Relaxed point defects in BiCuTe2 (P3m1)

Each is one defect in a periodic cell, named by the atoms that it adds and removes. Nearby atoms may have rearranged, and its site needn't be the most stable one. Unless it was free, the lattice is the bulk crystal's, which may come from another functional.

One Te vacancy (Bi12Cu12Te23, charge +2), loosely relaxed in r2SCAN+rVV10:
47
Lattice="8.7266 0 -7.0617 -4.3633 7.5574 -7.0617 4.3633 7.5574 7.0617" pbc="T T T"
Te 4.298 4.994 -8.854
Te 2.129 8.74 -8.842
Bi 6.489 3.79 -7.162
Bi 4.219 7.44 -7.127
Bi -0.101 7.469 -7.127
Bi 6.458 11.5 -6.968
Te 4.413 2.546 -5.081
Te 2.293 6.35 -5.076
Te 6.565 13.923 -5.05
Te 8.744 2.552 -4.991
Te -2.143 6.305 -4.957
Te 6.582 6.325 -4.988
Cu -2.147 8.846 -4.96
Te 0.057 10.116 -5.003
Te 4.366 10.075 -4.998
Te 8.77 10.12 -5.008
Cu 4.419 5.041 -4.386
Cu 0.023 5.051 -4.353
Cu 8.764 5.09 -4.429
Cu 6.572 8.859 -4.415
Cu 4.411 12.59 -4.422
Cu 8.694 12.623 -4.403
Cu 6.548 1.369 -4.341
Cu 2.178 8.825 -4.336
Te 2.187 1.236 -1.839
Te 0.044 5.05 -1.774
Te 4.377 4.985 -1.796
Te 8.732 5.002 -1.796
Te 6.512 8.792 -1.832
Te 10.89 8.822 -1.79
Te 4.286 12.547 -1.814
Te 2.141 8.764 -1.748
Te -0.082 12.574 -1.747
Bi 2.196 3.704 -0.077
Bi 6.548 3.726 -0.078
Bi 4.38 7.494 -0.092
Bi 8.671 7.56 -0.115
Bi 2.09 11.273 -0.077
Bi 6.41 11.268 -0.102
Bi 0.161 7.394 0.125
Te 2.266 6.32 2.048
Te 6.586 6.339 2.013
Te 4.396 10.123 2.032
Cu 6.573 8.868 2.627
Cu 2.187 8.839 2.694
Cu 4.478 5.025 2.75
Bi 4.347 7.601 6.972

One Te vacancy (Bi12Cu12Te23, charge -2), loosely relaxed in r2SCAN+rVV10:
47
Lattice="8.7266 0 -7.0617 -4.3633 7.5574 -7.0617 4.3633 7.5574 7.0617" pbc="T T T"
Te 2.141 8.878 -8.89
Te 4.335 4.995 -8.757
Bi 7.174 7.948 -8.046
Bi 6.622 3.702 -7.176
Bi 4.243 7.567 -7.217
Bi 0.027 7.539 -7.053
Bi 6.617 10.867 -7.013
Bi 8.685 14.892 -7.028
Te 6.805 6.567 -5.325
Te 4.451 2.616 -5.022
Te 8.796 2.598 -5.001
Te 0.132 10.149 -4.967
Te 4.359 10.095 -4.964
Te 6.598 13.871 -4.993
Te 2.178 6.284 -4.919
Te -2.062 6.365 -4.873
Te 8.85 10.217 -4.931
Cu -2.067 8.896 -4.76
Cu 4.544 5.213 -4.578
Cu 6.598 1.251 -4.412
Cu 8.787 5.159 -4.415
Cu 0.067 4.945 -4.309
Cu 6.618 8.983 -4.335
Cu 4.364 12.599 -4.334
Cu 8.812 12.707 -4.256
Cu 2.207 8.816 -4.181
Te 4.423 5.053 -1.92
Te 2.178 1.151 -1.756
Te 8.856 4.962 -1.809
Te 10.959 8.698 -1.783
Te 6.57 8.795 -1.766
Te 0.007 4.975 -1.75
Te -0.038 12.426 -1.716
Te 4.377 12.582 -1.734
Te 1.983 8.666 -1.647
Bi 2.138 3.707 -0.12
Bi 6.586 3.874 -0.118
Bi 4.248 7.501 -0.118
Bi 8.745 7.466 -0.076
Bi 2.17 11.16 -0.067
Bi 6.494 11.278 0.034
Te 2.29 6.288 1.983
Te 6.608 6.341 2.045
Te 4.391 10.008 2.04
Cu 2.164 8.752 2.676
Cu 6.651 8.887 2.716
Cu 4.391 5.115 2.762

One Te vacancy (Bi12Cu12Te23, charge +1, atomic moments summing to 0.7 μB), loosely relaxed in r2SCAN+rVV10:
47
Lattice="8.7266 0 -7.0617 -4.3633 7.5574 -7.0617 4.3633 7.5574 7.0617" pbc="T T T"
Te 4.337 5.069 -8.818
Te 2.201 8.771 -8.847
Bi 6.506 3.758 -7.171
Bi 6.538 11.003 -7.159
Bi -0.052 7.553 -7.148
Bi 4.377 7.573 -7.137
Bi 8.565 7.619 -7.095
Te 4.434 2.56 -5.065
Te 2.323 6.402 -5.121
Te 6.576 13.846 -5.077
Te 8.714 2.553 -4.999
Te -2.103 6.324 -4.971
Te 6.586 6.317 -4.997
Cu -2.175 8.86 -4.973
Te 0.039 10.123 -4.997
Te 4.38 10.112 -4.999
Te 8.77 10.132 -4.97
Cu 6.543 1.255 -4.366
Cu 0.09 5.071 -4.377
Cu 4.383 5.06 -4.362
Cu 6.55 8.833 -4.356
Cu 4.375 12.621 -4.357
Cu 8.733 5.052 -4.345
Cu 2.185 8.848 -4.329
Cu 8.76 12.656 -4.311
Te 2.159 1.245 -1.816
Te 8.781 4.922 -1.757
Te 4.352 5.014 -1.781
Te 0 5.126 -1.794
Te 6.529 8.772 -1.783
Te 10.897 8.795 -1.808
Te -0.094 12.515 -1.764
Te 4.321 12.569 -1.781
Te 2.099 8.788 -1.747
Bi 6.534 3.736 -0.075
Bi 2.128 3.766 -0.078
Bi 4.317 7.527 -0.074
Bi 8.713 7.47 -0.085
Bi 13.043 7.518 -0.067
Bi 2.112 11.3 -0.066
Bi 6.484 11.273 -0.083
Te 2.179 6.34 1.987
Te 6.564 6.324 2.011
Te 4.449 10.13 2.04
Cu 4.371 5.063 2.715
Cu 2.246 8.848 2.668
Cu 6.609 8.835 2.668

One Te vacancy (Bi12Cu12Te23, charge -3, atomic moments summing to 0.7 μB), relaxed in r2SCAN+rVV10:
47
Lattice="8.7266 0 -7.0617 -4.3633 7.5574 -7.0617 4.3633 7.5574 7.0617" pbc="T T T"
Bi 6.989 8.559 -8.92
Te 4.383 5.021 -8.794
Te 2.257 8.762 -8.82
Bi 4.664 7.599 -7.212
Bi 6.595 11.065 -7.199
Bi 6.612 3.849 -7.134
Bi 0.073 7.486 -7.091
Bi 2.193 11.282 -7.13
Te 4.404 2.547 -5.013
Te 8.801 2.534 -4.951
Te -2.074 6.249 -5.023
Te 2.225 6.294 -5.003
Te 6.625 6.324 -5.045
Te 0.125 10.102 -5.047
Te 4.393 10.074 -5.003
Te 8.784 10.097 -5.029
Te 6.624 13.89 -4.995
Cu -2.107 8.791 -4.52
Cu 4.474 5.1 -4.35
Cu 8.798 5.075 -4.389
Cu 6.594 8.826 -4.366
Cu 4.411 12.596 -4.353
Cu 6.556 1.264 -4.333
Cu 8.774 12.548 -4.307
Cu 0.134 4.979 -4.195
Cu 2.226 8.798 -4.147
Te 4.332 4.98 -1.77
Te 8.789 4.996 -1.789
Te 6.564 8.778 -1.77
Te 4.381 12.527 -1.763
Te 2.202 1.201 -1.724
Te -0.014 5.239 -1.662
Te 10.958 8.792 -1.744
Te 0.036 12.531 -1.739
Te 1.911 8.6 -1.629
Bi 2.072 3.806 -0.067
Bi 4.243 7.516 -0.086
Bi 2.148 11.133 -0.059
Bi 8.756 7.505 -0.05
Bi 6.544 11.305 0.005
Bi 0.014 15.022 0.023
Te 2.278 6.319 2.034
Te 6.622 6.29 2.008
Te 4.439 10.051 2.056
Cu 4.375 5.065 2.741
Cu 2.189 8.815 2.721
Cu 6.609 8.779 2.754

One Cu vacancy (Bi12Cu11Te24, charge -1), relaxed in r2SCAN+rVV10:
47
Lattice="8.7266 0 -7.0617 -4.3633 7.5574 -7.0617 4.3633 7.5574 7.0617" pbc="T T T"
Te 6.521 8.801 -8.975
Te 4.386 5.006 -8.846
Te 2.152 8.794 -8.846
Bi 4.363 7.529 -7.198
Bi 8.636 7.571 -7.194
Bi 6.48 11.252 -7.186
Bi -0.054 7.532 -7.098
Bi 6.571 3.713 -7.047
Te 4.388 2.548 -5.052
Te 8.757 2.565 -5.061
Te -2.142 6.345 -5.059
Te 2.234 6.328 -5.061
Te 6.567 6.345 -5.061
Te 0.065 10.127 -5.087
Te 4.408 10.11 -5.058
Te 8.756 10.104 -5.043
Te 6.582 13.894 -5.049
Cu 6.548 1.291 -4.367
Cu 4.381 5.044 -4.366
Cu 0.016 5.073 -4.376
Cu 8.731 5.083 -4.394
Cu 2.202 8.829 -4.371
Cu 6.549 8.837 -4.362
Cu 4.376 12.608 -4.367
Cu 8.741 12.616 -4.361
Te 2.161 1.24 -1.777
Te -0.022 5.007 -1.786
Te 4.331 5.012 -1.785
Te 8.705 5.013 -1.814
Te 2.151 8.835 -1.793
Te 6.527 8.792 -1.793
Te 10.903 8.811 -1.796
Te -0.001 12.561 -1.785
Te 4.347 12.576 -1.786
Bi 4.275 7.542 -0.093
Bi 8.688 7.497 -0.095
Bi 13.054 7.524 -0.055
Bi 6.54 11.319 -0.097
Bi 2.13 3.734 -0.042
Bi 6.448 3.724 -0.024
Bi 2.143 11.389 0.014
Te 2.236 6.338 1.998
Te 6.6 6.345 2.005
Te 4.416 10.117 2.008
Cu 4.393 5.068 2.689
Cu 2.202 8.84 2.682
Cu 6.551 8.835 2.707

One Bi vacancy (Bi11Cu12Te24, charge -3), relaxed in r2SCAN+rVV10:
47
Lattice="8.7266 0 -7.0617 -4.3633 7.5574 -7.0617 4.3633 7.5574 7.0617" pbc="T T T"
Te 4.347 5.018 -8.892
Te 2.162 8.804 -8.901
Te 6.553 8.818 -8.846
Bi 6.5 3.619 -7.186
Bi 4.327 7.542 -7.159
Bi -0.168 7.554 -7.206
Bi 6.633 11.45 -7.183
Te 8.782 2.577 -5.059
Te -2.099 6.327 -5.074
Te 2.233 6.312 -5.078
Te 6.584 6.341 -5.059
Te 0.058 10.069 -5.071
Te 4.401 10.124 -5.082
Te 8.742 10.124 -5.063
Te 6.586 13.909 -5.083
Te 4.371 2.543 -5.04
Cu 6.588 1.318 -4.44
Cu 8.75 5.042 -4.373
Cu -0.002 5.057 -4.363
Cu 4.377 5.057 -4.367
Cu -2.183 8.822 -4.362
Cu 2.246 8.825 -4.383
Cu 6.543 8.833 -4.357
Cu 4.449 12.659 -4.387
Cu 8.768 12.665 -4.44
Te -0.008 4.985 -1.783
Te 4.337 4.998 -1.783
Te 8.734 5.057 -1.796
Te 2.165 8.789 -1.792
Te 6.547 8.791 -1.781
Te 4.31 12.556 -1.809
Te 1.888 1.06 -1.672
Te 11.101 8.693 -1.721
Te -0.008 12.827 -1.733
Bi 2.09 3.591 -0.104
Bi 6.516 3.764 -0.067
Bi 4.337 7.517 -0.056
Bi 8.849 7.568 -0.106
Bi 6.469 11.3 -0.062
Bi 2.035 11.399 -0.128
Bi -0.017 7.508 -0.047
Te 2.248 6.338 2.014
Te 6.571 6.318 2.004
Te 4.404 10.082 2.01
Cu 4.4 4.987 2.787
Cu 2.125 8.833 2.802
Cu 6.55 8.833 2.872

One interstitial Te atom (Bi12Cu12Te25, charge -2), loosely relaxed in r2SCAN+rVV10:
49
Lattice="8.7266 0 -7.0617 -4.3633 7.5574 -7.0617 4.3633 7.5574 7.0617" pbc="T T T"
Bi 4.298 7.532 -13.959
Te 4.42 7.528 -10.597
Te 4.188 4.617 -8.755
Te 6.935 8.958 -8.809
Te 1.969 9.085 -8.793
Bi 4.388 7.495 -7.621
Bi 0.031 7.479 -7.172
Bi 6.526 3.726 -7.122
Bi 6.472 11.359 -7.128
Te 8.878 2.85 -5.292
Te -1.875 6.147 -5.276
Te 2.369 6.342 -5.218
Te 6.584 6.432 -5.178
Te 4.311 10.034 -5.194
Te 6.201 13.796 -5.232
Te 4.454 2.48 -5.031
Te -0.044 10.11 -5.044
Te 8.784 10.174 -5.039
Cu 4.476 5.007 -4.501
Cu 2.115 8.794 -4.481
Cu 6.545 8.932 -4.489
Cu 0.282 5.002 -4.414
Cu 8.754 5.277 -4.413
Cu 4.09 12.455 -4.417
Cu 6.642 1.219 -4.308
Cu -2.188 8.754 -4.341
Cu 8.693 12.644 -4.292
Te 8.646 4.963 -1.851
Te 4.462 5.114 -1.916
Te 2.185 8.737 -1.908
Te 6.41 8.824 -1.912
Te -0.041 5.089 -1.841
Te 4.405 12.534 -1.841
Te 2.113 1.21 -1.688
Te 10.894 8.719 -1.702
Te 0.016 12.643 -1.677
Bi 2.181 3.853 -0.21
Bi 8.597 7.448 -0.162
Bi 4.312 7.539 -0.187
Bi 2.214 11.294 -0.122
Bi 0.103 7.555 -0.008
Bi 6.432 11.133 0.036
Bi 6.431 3.835 0.062
Te 2.315 6.358 2.077
Te 6.469 6.417 2.079
Te 4.362 10.046 2.15
Cu 4.398 5.016 2.824
Cu 2.155 8.842 2.791
Cu 6.562 8.878 2.818

One interstitial Te atom (Bi12Cu12Te25, charge -1, atomic moments summing to 0.7 μB), loosely relaxed in r2SCAN+rVV10:
49
Lattice="8.7266 0 -7.0617 -4.3633 7.5574 -7.0617 4.3633 7.5574 7.0617" pbc="T T T"
Te 4.45 7.521 -10.598
Te 4.169 4.61 -8.765
Te 1.991 9.022 -8.811
Te 6.951 8.968 -8.807
Bi 4.406 7.46 -7.596
Bi 0 7.497 -7.153
Bi 6.531 3.766 -7.122
Bi 6.476 11.338 -7.123
Bi 8.647 15.106 -6.987
Te 8.839 2.825 -5.274
Te -1.882 6.138 -5.203
Te 2.369 6.361 -5.203
Te 6.572 6.436 -5.161
Te 4.317 10.037 -5.196
Te 6.217 13.827 -5.222
Te -0.017 10.113 -5.075
Te 4.466 2.489 -5.041
Te 8.78 10.161 -5.04
Cu 4.468 5.01 -4.495
Cu 6.543 8.935 -4.482
Cu 0.293 5.009 -4.391
Cu 8.729 5.255 -4.419
Cu -2.142 8.725 -4.353
Cu 2.125 8.813 -4.446
Cu 4.136 12.457 -4.397
Cu 6.647 1.22 -4.31
Cu 8.674 12.638 -4.303
Te 4.418 5.104 -1.906
Te 2.188 8.74 -1.871
Te 6.391 8.818 -1.9
Te 8.666 4.993 -1.847
Te -0.015 5.095 -1.821
Te 4.377 12.546 -1.814
Te 2.114 1.222 -1.713
Te 10.889 8.755 -1.72
Te 0.007 12.638 -1.711
Bi 2.177 3.84 -0.2
Bi 8.598 7.484 -0.157
Bi 4.315 7.53 -0.148
Bi 2.17 11.265 -0.129
Bi 6.464 3.855 0.009
Bi 0.098 7.546 0.016
Bi 6.388 11.151 0.03
Te 2.296 6.34 2.069
Te 6.494 6.393 2.062
Te 4.359 10.052 2.149
Cu 4.398 5.019 2.784
Cu 2.156 8.822 2.77
Cu 6.579 8.885 2.784

One interstitial Te atom (Bi12Cu12Te25, charge -3, atomic moments summing to 0.7 μB), loosely relaxed in r2SCAN+rVV10:
49
Lattice="8.7266 0 -7.0617 -4.3633 7.5574 -7.0617 4.3633 7.5574 7.0617" pbc="T T T"
Bi 4.287 7.527 -13.904
Te 4.417 7.544 -10.618
Te 6.943 8.952 -8.797
Te 1.919 9.128 -8.8
Te 4.191 4.633 -8.75
Bi 4.345 7.497 -7.631
Bi 0.015 7.517 -7.182
Bi 6.525 3.758 -7.111
Bi 6.53 11.358 -7.131
Te 8.883 2.855 -5.294
Te -1.87 6.124 -5.293
Te 2.346 6.321 -5.207
Te 6.553 6.445 -5.207
Te 4.326 10.002 -5.183
Te 6.182 13.785 -5.223
Te -0.05 10.088 -5.069
Te 4.44 2.476 -5.035
Te 8.785 10.194 -5.028
Cu 4.467 5.009 -4.492
Cu 2.117 8.789 -4.484
Cu 6.565 8.919 -4.467
Cu 0.276 4.973 -4.412
Cu 8.705 5.287 -4.438
Cu 4.084 12.436 -4.425
Cu 6.632 1.219 -4.312
Cu -2.169 8.737 -4.32
Cu 8.669 12.667 -4.303
Te 8.67 4.99 -1.88
Te 4.492 5.119 -1.907
Te 2.201 8.725 -1.916
Te 6.439 8.817 -1.897
Te 4.405 12.514 -1.855
Te -0.051 5.119 -1.842
Te 2.083 1.214 -1.678
Te 10.891 8.755 -1.693
Te 0.044 12.631 -1.701
Bi 2.193 3.858 -0.221
Bi 4.32 7.521 -0.184
Bi 8.617 7.471 -0.158
Bi 2.236 11.283 -0.145
Bi 0.128 7.574 0.009
Bi 6.42 11.148 0.049
Bi 6.516 3.861 0.066
Te 2.3 6.339 2.079
Te 6.451 6.41 2.081
Te 4.36 10.011 2.179
Cu 4.389 4.993 2.801
Cu 2.129 8.819 2.797
Cu 6.572 8.864 2.83

One interstitial Cu atom (Bi12Cu13Te24, charge +1), loosely relaxed in r2SCAN+rVV10:
49
Lattice="8.7266 0 -7.0617 -4.3633 7.5574 -7.0617 4.3633 7.5574 7.0617" pbc="T T T"
Cu 4.393 7.585 -11.564
Te 4.316 5.023 -8.822
Te 2.194 8.8 -8.832
Te 6.522 8.766 -8.833
Bi 6.454 3.73 -7.136
Bi -0.002 7.547 -7.144
Bi 4.315 7.511 -7.095
Bi 8.687 7.495 -7.115
Bi 6.507 11.255 -7.145
Te 8.774 2.614 -5.07
Te -2.082 6.286 -5.069
Te 6.536 13.853 -5.093
Te 4.437 2.558 -5.026
Te 2.233 6.331 -5.03
Te 6.607 6.335 -5.03
Te 0.045 10.094 -5.03
Te 4.424 10.127 -5.04
Te 8.759 10.127 -5.036
Cu 6.569 1.262 -4.354
Cu 4.401 5.06 -4.375
Cu -2.166 8.825 -4.357
Cu 2.217 8.839 -4.371
Cu 6.569 8.84 -4.366
Cu 0.08 5.038 -4.291
Cu 8.762 5.113 -4.305
Cu 4.331 12.604 -4.317
Cu 8.731 12.616 -4.336
Te 10.838 8.827 -1.861
Te -0.014 12.503 -1.853
Te 2.216 1.253 -1.827
Te 4.368 5.024 -1.793
Te 8.707 5.014 -1.76
Te 2.161 8.774 -1.788
Te 6.491 8.809 -1.788
Te 4.332 12.565 -1.768
Te -0.026 4.994 -1.747
Bi 2.188 3.761 -0.096
Bi 6.512 3.757 -0.054
Bi 4.302 7.523 -0.079
Bi 8.638 7.559 -0.103
Bi 2.112 11.251 -0.09
Bi 6.474 11.304 -0.05
Te 2.231 6.334 2.019
Te 6.603 6.361 2.008
Te 4.413 10.13 2.011
Cu 4.404 5.066 2.626
Cu 2.207 8.858 2.611
Cu 6.574 8.87 2.653
Bi 4.303 7.501 6.732

One interstitial Bi atom (Bi13Cu12Te24, charge +5), loosely relaxed in r2SCAN+rVV10:
49
Lattice="8.7266 0 -7.0617 -4.3633 7.5574 -7.0617 4.3633 7.5574 7.0617" pbc="T T T"
Te 4.366 5.019 -8.763
Te 6.54 8.653 -8.762
Te 2.513 8.853 -8.847
Bi 6.593 3.788 -7.154
Bi 0.421 7.629 -7.238
Bi 6.404 11.079 -7.086
Bi 4.453 7.442 -6.976
Bi -2.971 8.171 -6.834
Te 0.049 10.057 -5.039
Te 4.383 10.092 -4.958
Te 8.769 10.154 -4.995
Te 4.479 2.524 -4.896
Te 8.791 2.566 -4.946
Te 2.258 6.32 -4.924
Te 6.64 6.294 -4.946
Te -2.137 6.219 -4.774
Te 6.518 13.821 -4.816
Cu 6.652 1.205 -4.355
Cu 4.436 5.036 -4.406
Cu 8.826 5.09 -4.355
Cu 6.605 8.839 -4.413
Cu 0.107 5.096 -4.336
Cu 2.188 8.826 -4.342
Cu 4.321 12.598 -4.316
Cu 8.702 12.666 -4.252
Cu -2.105 8.841 -4.236
Te 2.867 1.589 -2.169
Te 10.487 8.978 -2.036
Te -0.073 12.233 -1.91
Te 0.012 5.037 -1.777
Te 8.74 5.033 -1.773
Te 4.528 5.206 -1.823
Te 2.124 8.85 -1.761
Te 6.399 8.904 -1.837
Te 4.355 12.614 -1.756
Bi 11.881 6.945 -0.475
Bi 2.42 4.008 -0.177
Bi 8.391 7.603 -0.096
Bi 4.292 7.663 -0.064
Bi 6.605 3.805 -0.047
Bi 0.042 7.518 0.023
Bi 2.179 11.327 -0.009
Bi 6.479 11.361 -0.04
Te 6.555 6.291 2.047
Te 2.272 6.298 2.051
Te 4.413 10.14 2.069
Cu 2.229 8.833 2.504
Cu 6.584 8.809 2.457
Cu 4.405 4.993 2.618

One interstitial Bi atom (Bi13Cu12Te24, charge +3), relaxed in r2SCAN+rVV10:
49
Lattice="8.7266 0 -7.0617 -4.3633 7.5574 -7.0617 4.3633 7.5574 7.0617" pbc="T T T"
Bi 4.4 7.593 -10.453
Te 4.264 4.926 -8.774
Te 6.712 8.822 -8.796
Te 2.112 8.922 -8.786
Bi 6.505 3.728 -7.175
Bi -0.035 7.518 -7.195
Bi 6.489 11.298 -7.143
Bi 4.316 7.507 -6.859
Te 8.812 2.615 -5.163
Te -2.094 6.264 -5.153
Te 6.531 13.875 -5.184
Te 4.4 2.581 -5.091
Te 0.086 10.111 -5.119
Te 8.738 10.073 -5.078
Te 2.19 6.325 -5.026
Te 6.626 6.312 -5.024
Te 4.396 10.171 -5.042
Cu 4.392 5.096 -4.464
Cu 6.52 8.83 -4.465
Cu 6.502 1.338 -4.373
Cu -0.011 5.015 -4.352
Cu 8.81 5.061 -4.363
Cu 2.227 8.848 -4.431
Cu -2.033 8.853 -4.407
Cu 4.357 12.697 -4.356
Cu 8.707 12.506 -4.349
Te 2.211 1.231 -1.873
Te 4.419 5.059 -1.868
Te 6.459 8.832 -1.861
Te 10.859 8.815 -1.857
Te 0.025 4.963 -1.801
Te 8.747 5.078 -1.803
Te 2.142 8.72 -1.843
Te -0.042 12.517 -1.847
Te 4.282 12.556 -1.799
Bi 2.309 3.743 -0.181
Bi 8.598 7.64 -0.157
Bi 4.305 7.527 -0.124
Bi 2.055 11.18 -0.141
Bi 6.583 3.932 -0.044
Bi 0.062 7.367 -0.02
Bi 6.308 11.255 -0.033
Te 2.261 6.291 2.004
Te 6.583 6.371 2.016
Te 4.353 10.081 2.044
Cu 2.14 8.781 2.644
Cu 6.569 8.892 2.614
Cu 4.437 5.041 2.65
Bi 4.332 7.518 6.784

One interstitial Bi atom (Bi13Cu12Te24, charge +4, atomic moments summing to 0.7 μB), loosely relaxed in r2SCAN+rVV10:
49
Lattice="8.7266 0 -7.0617 -4.3633 7.5574 -7.0617 4.3633 7.5574 7.0617" pbc="T T T"
Te 4.377 5.009 -8.768
Te 6.547 8.636 -8.774
Te 2.484 8.847 -8.841
Bi 0.4 7.624 -7.213
Bi 6.589 3.759 -7.138
Bi 6.427 11.066 -7.111
Bi 4.451 7.438 -6.991
Bi -3.025 8.139 -6.825
Te 8.716 10.171 -5.052
Te 4.504 2.535 -4.984
Te 6.644 6.301 -4.967
Te 0.055 10.052 -5.036
Te 4.395 10.091 -4.973
Te 8.787 2.573 -4.934
Te 2.265 6.327 -4.94
Te -2.121 6.203 -4.756
Te 6.513 13.812 -4.816
Cu 4.437 5.034 -4.402
Cu 8.824 5.084 -4.366
Cu 6.599 8.82 -4.387
Cu 6.652 1.203 -4.346
Cu 0.12 5.088 -4.32
Cu 2.199 8.829 -4.336
Cu 4.316 12.595 -4.315
Cu -2.106 8.839 -4.247
Cu 8.702 12.667 -4.249
Te 2.812 1.586 -2.096
Te 10.495 9.028 -2.054
Te -0.043 12.21 -1.924
Te 0.047 5.026 -1.757
Te 8.735 5.039 -1.784
Te 4.521 5.2 -1.812
Te 2.147 8.857 -1.754
Te 6.397 8.904 -1.816
Te 4.357 12.612 -1.753
Bi 11.834 6.914 -0.516
Bi 2.424 3.998 -0.147
Bi 8.41 7.618 -0.112
Bi 6.617 3.812 -0.041
Bi 0.048 7.51 0.01
Bi 4.297 7.654 -0.041
Bi 2.194 11.342 -0.003
Bi 6.495 11.36 -0.027
Te 6.561 6.314 2.045
Te 2.264 6.335 2.07
Te 4.422 10.139 2.08
Cu 6.606 8.832 2.502
Cu 2.19 8.889 2.474
Cu 4.405 4.999 2.601

One interstitial Bi atom (Bi13Cu12Te24, charge +2, atomic moments summing to 0.7 μB), loosely relaxed in r2SCAN+rVV10:
49
Lattice="8.7266 0 -7.0617 -4.3633 7.5574 -7.0617 4.3633 7.5574 7.0617" pbc="T T T"
Bi 4.358 7.623 -10.443
Te 4.262 4.911 -8.768
Te 6.673 8.796 -8.786
Te 2.094 8.963 -8.762
Bi 6.504 3.705 -7.162
Bi -0.02 7.499 -7.171
Bi 6.508 11.323 -7.133
Bi 4.299 7.503 -6.884
Te 8.852 2.624 -5.225
Te -2.099 6.255 -5.209
Te 6.514 13.878 -5.191
Te 4.384 2.575 -5.068
Te 0.044 10.103 -5.085
Te 8.756 10.107 -5.067
Te 2.193 6.314 -5.018
Te 6.636 6.324 -5.041
Te 4.403 10.155 -5.043
Cu 4.402 5.099 -4.458
Cu 2.211 8.843 -4.452
Cu 6.545 8.839 -4.461
Cu 6.51 1.357 -4.375
Cu -0.022 4.999 -4.376
Cu 8.813 5.057 -4.364
Cu -2.069 8.809 -4.378
Cu 4.34 12.672 -4.374
Cu 8.719 12.556 -4.343
Te 4.462 5.062 -1.869
Te 2.154 8.728 -1.858
Te 6.473 8.835 -1.862
Te 2.217 1.221 -1.832
Te -0.006 4.968 -1.813
Te 8.734 5.035 -1.807
Te 10.874 8.801 -1.843
Te -0.034 12.522 -1.823
Te 4.303 12.562 -1.819
Bi 2.286 3.763 -0.208
Bi 4.315 7.519 -0.154
Bi 8.613 7.615 -0.167
Bi 2.089 11.214 -0.154
Bi 6.565 3.909 -0.014
Bi 0.055 7.383 -0.038
Bi 6.326 11.254 -0.049
Te 2.268 6.299 2.005
Te 6.58 6.391 2.027
Te 4.35 10.071 2.034
Cu 4.44 5.042 2.666
Cu 2.145 8.79 2.651
Cu 6.538 8.889 2.663
Bi 4.363 7.513 6.785

Te in place of one Cu atom (Bi12Cu11Te25, charge +3), relaxed in r2SCAN+rVV10:
48
Lattice="8.7266 0 -7.0617 -4.3633 7.5574 -7.0617 4.3633 7.5574 7.0617" pbc="T T T"
Te 4.185 5.089 -8.847
Te 2.214 8.806 -8.837
Te 6.49 8.73 -8.4
Bi -0.01 7.494 -7.27
Bi 6.324 3.823 -7.218
Bi 4.158 7.469 -6.925
Bi 6.568 11.406 -6.933
Te 8.55 2.694 -5.233
Te -2.159 6.13 -5.162
Te 0.278 10.248 -5.236
Te 4.397 2.587 -5.037
Te 2.105 6.282 -4.969
Te 6.583 6.32 -4.98
Te 4.406 10.133 -4.987
Te 8.796 10.108 -4.982
Te 6.613 13.957 -5.01
Cu 4.339 5.106 -4.429
Cu 2.247 8.814 -4.386
Cu 6.58 8.843 -4.399
Cu 4.415 12.673 -4.424
Cu 6.537 1.361 -4.344
Cu -0.06 4.949 -4.331
Cu 8.742 5.071 -4.326
Cu 8.733 12.606 -4.343
Te -2.104 8.975 -4.226
Te 2.155 1.201 -1.861
Te 4.441 5.011 -1.859
Te -0.071 5.011 -1.783
Te 8.898 5.096 -1.791
Te 2.144 8.674 -1.81
Te 6.52 8.797 -1.803
Te 10.851 8.84 -1.829
Te -0.029 12.512 -1.78
Te 4.286 12.551 -1.838
Bi 2.203 3.766 -0.272
Bi 6.734 3.854 -0.175
Bi 4.369 7.465 -0.099
Bi 8.701 7.62 -0.052
Bi 2.107 11.133 -0.133
Bi 6.386 11.276 -0.075
Bi 0.084 7.39 0.084
Te 6.601 6.36 2.011
Te 4.364 10.054 2.027
Te 2.252 6.257 2.067
Cu 2.204 8.753 2.645
Cu 6.569 8.881 2.617
Cu 4.465 5.099 2.716
Bi 4.261 7.508 6.879

Te in place of one Cu atom (Bi12Cu11Te25, charge +1), relaxed in r2SCAN+rVV10:
48
Lattice="8.7266 0 -7.0617 -4.3633 7.5574 -7.0617 4.3633 7.5574 7.0617" pbc="T T T"
Te 4.201 5.094 -8.828
Te 2.188 8.794 -8.767
Te 6.531 8.726 -8.679
Bi 6.41 3.774 -7.232
Bi 0.013 7.537 -7.148
Bi 4.356 7.535 -6.998
Bi 8.658 7.461 -7.012
Bi 6.554 11.215 -7.01
Te 4.346 2.543 -5.079
Te 0.44 10.328 -5.089
Te 6.582 13.905 -5.071
Te -2.2 6.044 -5.048
Te 2.155 6.291 -5.003
Te 6.543 6.313 -4.957
Te -2.254 9.092 -4.973
Te 4.425 10.141 -4.977
Te 8.771 10.098 -4.986
Te 8.249 2.726 -4.948
Cu 4.321 5.021 -4.432
Cu 8.788 5.158 -4.385
Cu 4.393 12.668 -4.391
Cu 0.024 4.998 -4.312
Cu 2.305 8.769 -4.323
Cu 6.559 8.827 -4.35
Cu 8.665 12.59 -4.308
Cu 6.349 1.191 -4.246
Te 2.201 1.219 -1.874
Te 4.436 5.014 -1.856
Te -0.014 5.007 -1.752
Te 8.924 5.069 -1.818
Te 2.112 8.687 -1.771
Te 6.522 8.794 -1.777
Te 10.884 8.807 -1.835
Te 4.332 12.605 -1.804
Te -0.034 12.508 -1.74
Bi 2.258 3.74 -0.173
Bi 6.705 3.878 -0.136
Bi 4.33 7.495 -0.092
Bi 8.739 7.543 -0.085
Bi 2.172 11.221 -0.119
Bi 6.45 11.296 -0.064
Te 2.292 6.278 2.037
Te 6.626 6.384 1.993
Te 4.339 10.073 2.018
Cu 2.182 8.772 2.646
Cu 6.513 8.88 2.643
Cu 4.487 5.175 2.79
Bi 4.316 7.495 6.911
